Relaxed structures: Fm-3m ScB12(100) on P4/mbm Hf3Ge2(100)

2 cells of ScB12(100) on 2 of Hf3Ge2(100), with [010] along [010]; the film is strained by −0.4% and −4.2% in the plane and +2.0% along its normal. The learned potential PET-MAD placed the film on the substrate, for up to three pairs of terminations. DFT then relaxed up to 6 Å on each side of the interface, with the rest of the substrate held and the rest of the film rigid, and the same atoms of each slab alone.

The interface (72 B, 16 Ge, 24 Hf and 6 Sc atoms), relaxed in r2SCAN+rVV10:
118
Lattice="0 7.0883 0 -7.3683 0 0 0 0 38.4" pbc="T T F"
Ge -3.684 2.689 6.99
Ge 0 2.689 6.99
Hf -5.527 4.573 7.427
Hf -1.843 4.573 7.427
Hf -5.528 1.265 8.392
Hf -1.844 1.265 8.392
Ge -3.684 6.18 8.58
Ge 0 6.18 8.58
Hf -7.367 3.55 9.645
Hf -3.683 3.55 9.645
Ge -3.684 0.92 10.51
Ge 0 0.92 10.51
Hf -5.527 5.891 10.767
Hf -1.842 5.891 10.767
Hf -5.526 2.339 11.937
Hf -1.842 2.339 11.937
Ge -3.684 4.47 12.216
Ge 0 4.47 12.216
Hf -3.684 0 13.142
Hf 0 0 13.142
Ge -3.684 2.619 14.067
Ge 0 2.619 14.067
Hf -5.526 4.749 14.347
Hf -1.842 4.749 14.347
Hf -5.526 1.235 15.539
Hf -1.842 1.211 15.498
Ge -7.365 6.189 15.76
Ge -3.688 6.19 15.76
Hf -3.649 3.547 16.693
Hf -0.036 3.547 16.693
Ge -3.575 1.006 17.713
Ge -0.108 1.007 17.715
Hf -1.841 5.883 17.835
Hf -5.527 5.963 17.818
Hf -5.525 2.245 19.21
Ge -7.272 4.467 19.204
Ge -3.78 4.469 19.202
Hf -1.845 2.675 20.01
Hf -7.362 6.994 20.25
Hf -3.685 6.995 20.248
B -6.929 1.954 21.204
B -4.119 1.953 21.203
B -3.252 4.973 21.209
B -0.428 4.974 21.212
B -5.523 0.957 21.432
B -1.84 5.95 21.469
B -5.524 2.696 21.609
B -1.841 4.304 21.712
B -2.801 1.677 22.317
B -0.875 1.677 22.314
B -6.47 5.234 22.303
B -4.576 5.233 22.299
B -1.836 0.22 22.533
B -5.521 6.67 22.492
B -1.836 3.037 22.698
B -5.522 3.882 22.712
B -3.086 0.507 23.786
B -0.591 0.494 23.785
B -3.123 2.829 23.82
B -0.551 2.841 23.819
B -6.804 4.11 23.819
B -4.239 4.098 23.816
B -6.739 6.421 23.77
B -4.305 6.433 23.768
Sc -5.526 1.736 23.953
Sc -1.837 5.174 24.016
B -0.439 1.676 25.042
B -4.12 5.26 25.038
B -3.224 1.677 25.058
B -6.912 5.262 25.052
B -1.837 0.641 25.159
B -1.837 2.729 25.162
B -5.522 4.23 25.177
B -5.519 6.271 25.179
B -6.62 1.698 26.248
B -2.936 5.242 26.248
B -4.391 1.702 26.269
B -0.707 5.246 26.269
B -5.509 0.377 26.374
B -5.513 3.024 26.382
B -1.825 3.921 26.374
B -1.828 6.568 26.382
B -4.282 0.443 27.573
B -6.77 0.583 27.6
Sc -1.835 1.698 27.617
B -6.777 2.813 27.599
B -4.276 2.955 27.574
B -0.597 3.987 27.573
B -3.086 4.127 27.6
Sc -5.519 5.242 27.617
B -3.093 6.357 27.599
B -0.592 6.5 27.574
B -4.193 1.7 28.75
B -0.509 5.244 28.75
B -5.48 0.498 28.858
B -6.734 1.7 28.937
B -5.481 2.904 28.852
B -1.796 4.042 28.858
B -3.05 5.244 28.937
B -1.797 6.448 28.852
B -3.033 1.699 29.954
B -6.717 5.243 29.954
B -1.795 0.477 30.152
B -1.796 2.921 30.155
B -5.479 4.022 30.152
B -5.48 6.465 30.155
B -0.418 1.699 30.269
B -4.102 5.243 30.269
Sc -5.448 1.699 31.031
Sc -1.764 5.243 31.031
B -0.473 0.288 31.207
B -0.469 3.111 31.208
B -4.157 3.832 31.207
B -4.153 6.655 31.208
B -3.069 0.818 31.441
B -3.073 2.582 31.441
B -6.753 4.362 31.441
B -6.757 6.126 31.441

The strained slab of Fm-3m ScB12(100) alone (72 B and 6 Sc atoms), relaxed in r2SCAN+rVV10:
78
Lattice="0 7.0883 0 -7.3683 0 0 0 0 23.04" pbc="T T F"
B -5.526 0.872 6.551
B -6.923 1.681 6.579
B -4.128 1.682 6.58
B -5.526 2.496 6.562
B -1.842 4.416 6.551
B -3.239 5.225 6.579
B -0.444 5.226 6.579
B -1.842 6.04 6.562
B -2.751 1.685 7.401
B -0.932 1.685 7.4
B -6.436 5.229 7.401
B -4.616 5.229 7.4
B -1.841 0.263 7.612
B -1.841 3.106 7.607
B -5.525 3.808 7.612
B -5.525 6.651 7.607
B -3.075 0.506 8.841
B -0.611 0.498 8.839
B -3.072 2.867 8.839
B -0.614 2.874 8.838
B -4.295 4.043 8.839
B -6.759 4.051 8.841
B -6.756 6.411 8.839
B -4.298 6.419 8.838
Sc -5.531 1.686 9.089
Sc -1.847 5.23 9.089
B -3.23 1.688 10.093
B -0.447 1.687 10.08
B -6.914 5.232 10.093
B -4.131 5.231 10.08
B -1.843 0.661 10.235
B -1.842 2.712 10.233
B -5.527 4.205 10.235
B -5.527 6.256 10.233
B -6.625 1.686 11.296
B -4.396 1.69 11.317
B -2.941 5.23 11.296
B -0.712 5.234 11.317
B -5.514 0.365 11.422
B -5.518 3.012 11.43
B -1.83 3.909 11.422
B -1.833 6.556 11.43
B -4.287 0.431 12.621
B -6.776 0.571 12.648
B -6.782 2.801 12.647
B -4.281 2.944 12.622
B -0.603 3.975 12.621
B -3.091 4.115 12.648
B -3.098 6.345 12.647
B -0.597 6.488 12.622
Sc -1.84 1.686 12.665
Sc -5.524 5.23 12.665
B -4.198 1.688 13.798
B -0.514 5.232 13.798
B -5.485 0.486 13.906
B -5.486 2.892 13.9
B -1.801 4.03 13.906
B -1.802 6.436 13.9
B -6.739 1.688 13.985
B -3.055 5.232 13.985
B -3.038 1.687 15.002
B -6.722 5.231 15.002
B -1.8 0.466 15.2
B -1.801 2.909 15.204
B -5.485 4.01 15.2
B -5.485 6.453 15.204
B -0.423 1.687 15.317
B -4.107 5.231 15.317
Sc -5.453 1.687 16.079
Sc -1.769 5.231 16.079
B -0.478 0.276 16.255
B -0.474 3.099 16.256
B -4.162 3.82 16.255
B -4.158 6.643 16.256
B -3.074 0.806 16.489
B -3.078 2.57 16.489
B -6.758 4.35 16.489
B -6.762 6.114 16.489

The interface (72 B, 16 Ge, 24 Hf and 6 Sc atoms), relaxed in r2SCAN+rVV10:
118
Lattice="0 7.0883 0 -7.3683 0 0 0 0 38.4" pbc="T T F"
Hf -3.686 0.029 6.935
Hf -0.002 0.029 6.935
Ge -3.687 2.677 7.695
Ge -0.002 2.677 7.695
Hf -5.529 4.726 8.039
Hf -1.845 4.726 8.039
Hf -5.528 1.21 9.144
Hf -1.844 1.21 9.144
Ge -3.684 6.151 9.456
Ge 0 6.151 9.456
Hf -3.685 3.542 10.375
Hf -0.001 3.542 10.375
Ge -3.684 0.924 11.297
Ge 0.001 0.924 11.297
Hf -5.527 5.89 11.585
Hf -1.843 5.89 11.585
Hf -5.526 2.339 12.71
Hf -1.842 2.339 12.71
Ge -3.684 4.47 12.99
Ge 0 4.47 12.99
Hf -3.684 0 13.915
Hf 0 0 13.915
Ge -3.684 2.619 14.84
Ge 0 2.619 14.84
Hf -5.525 4.744 15.126
Hf -1.842 4.74 15.138
Hf -5.525 1.173 16.232
Hf -1.841 1.174 16.245
Ge -7.365 6.154 16.566
Ge -3.684 6.154 16.568
Hf -7.242 3.539 17.457
Hf -3.805 3.538 17.457
Ge -7.3 0.912 18.351
Ge -3.748 0.91 18.354
Hf -1.837 5.882 18.644
Hf -5.524 5.97 19.023
Hf -1.838 2.341 19.473
Ge -3.615 4.298 20.061
Ge -0.064 4.299 20.064
Hf -5.532 2.175 20.21
B -7.04 6.049 21.222
B -4.038 6.04 21.225
B -3.301 2.551 21.367
B -0.401 2.55 21.373
B -5.536 6.91 21.368
B -5.545 5.208 21.581
B -1.852 1.751 21.736
B -1.853 3.45 21.767
B -2.784 6.128 22.394
B -0.927 6.131 22.386
B -6.518 2.519 22.512
B -4.549 2.519 22.509
B -5.533 1.089 22.573
B -5.533 3.937 22.665
B -1.853 0.44 22.773
B -1.85 4.736 22.788
B -3.169 0.092 23.891
B -0.536 0.101 23.885
B -6.688 1.276 23.876
B -4.382 1.27 23.875
B -6.748 3.774 23.888
B -4.321 3.782 23.888
B -3.156 5.016 23.888
B -0.545 5.007 23.883
Sc -1.847 2.56 24.093
Sc -5.537 6.067 24.081
B -6.933 2.537 25.087
B -4.128 2.535 25.073
B -1.849 0.079 25.218
B -1.85 5.023 25.231
B -3.21 6.091 25.194
B -0.479 6.091 25.178
B -5.535 1.54 25.286
B -5.534 3.544 25.272
B -2.949 2.539 26.329
B -6.633 6.083 26.329
B -0.72 2.542 26.35
B -4.404 6.086 26.35
B -5.526 0.32 26.463
B -1.838 1.217 26.456
B -1.841 3.864 26.463
B -5.522 4.761 26.456
B -6.79 0.109 27.681
B -4.289 0.252 27.655
B -0.61 1.283 27.654
B -3.099 1.423 27.682
Sc -5.532 2.538 27.699
B -3.106 3.653 27.681
B -0.605 3.796 27.655
B -4.295 4.828 27.654
B -6.784 4.967 27.682
Sc -1.847 6.083 27.699
B -0.522 2.541 28.832
B -4.206 6.085 28.832
B -5.494 0.2 28.933
B -1.809 1.339 28.94
B -1.81 3.744 28.933
B -5.493 4.883 28.94
B -3.063 2.541 29.018
B -6.747 6.085 29.018
B -6.73 2.539 30.035
B -3.046 6.083 30.035
B -1.809 0.217 30.237
B -5.492 1.318 30.234
B -5.493 3.761 30.237
B -1.808 4.862 30.234
B -4.115 2.539 30.351
B -0.431 6.083 30.351
Sc -1.777 2.539 31.112
Sc -5.461 6.083 31.112
B -0.481 0.407 31.289
B -4.17 1.128 31.288
B -4.166 3.951 31.289
B -0.486 4.672 31.288
B -6.766 1.658 31.523
B -6.77 3.422 31.523
B -3.082 5.202 31.523
B -3.086 6.966 31.523
